Relaxed crystal structures

Ta5Se2 (I4/mmm), relaxed in vdW-DF-cx:
{"group": "I4/mmm", "cell": {"a": 3.344, "c": 23.045}, "sites": [["Ta", "2a", 0, 0, 0], ["Ta", "4e", 0, 0, 0.1393], ["Ta", "4e", 0, 0, 0.4311], ["Se", "4e", 0, 0, 0.3069]]}

Ta4SeS (P4mm), relaxed in vdW-DF-cx:
{"group": "P4mm", "cell": {"a": 3.334, "c": 9.419}, "sites": [["Ta", "1a", 0, 0, 0], ["Ta", "1a", 0, 0, 0.3414], ["Ta", "1b", 0.5, 0.5, 0.1609], ["Ta", "1b", 0.5, 0.5, 0.8257], ["Se", "1a", 0, 0, 0.6942], ["S", "1b", 0.5, 0.5, 0.442]]}

Ta5SeS (I4mm), relaxed in vdW-DF-cx:
{"group": "I4mm", "cell": {"a": 3.316, "c": 22.162}, "sites": [["Ta", "2a", 0, 0, 0], ["Ta", "2a", 0, 0, 0.5721], ["Ta", "2a", 0, 0, 0.428], ["Ta", "2a", 0, 0, 0.1473], ["Ta", "2a", 0, 0, 0.8505], ["Se", "2a", 0, 0, 0.7029], ["S", "2a", 0, 0, 0.3077]]}

TaBSe (R-3m), relaxed in vdW-DF-cx:
{"group": "R-3m", "cell": {"a": 3.232, "c": 29.49}, "sites": [["Ta", "6c", 0, 0, 0.0527], ["B", "6c", 0, 0, 0.3337], ["Se", "6c", 0, 0, 0.2198]]}

HfTaSe (P4/nmm), relaxed in vdW-DF-cx:
{"group": "P4/nmm", "origin": 2, "cell": {"a": 3.477, "c": 9.549}, "sites": [["Ta", "2c", 0.25, 0.25, 0.0742], ["Hf", "2c", 0.25, 0.25, 0.742], ["Se", "2c", 0.25, 0.25, 0.3725]]}
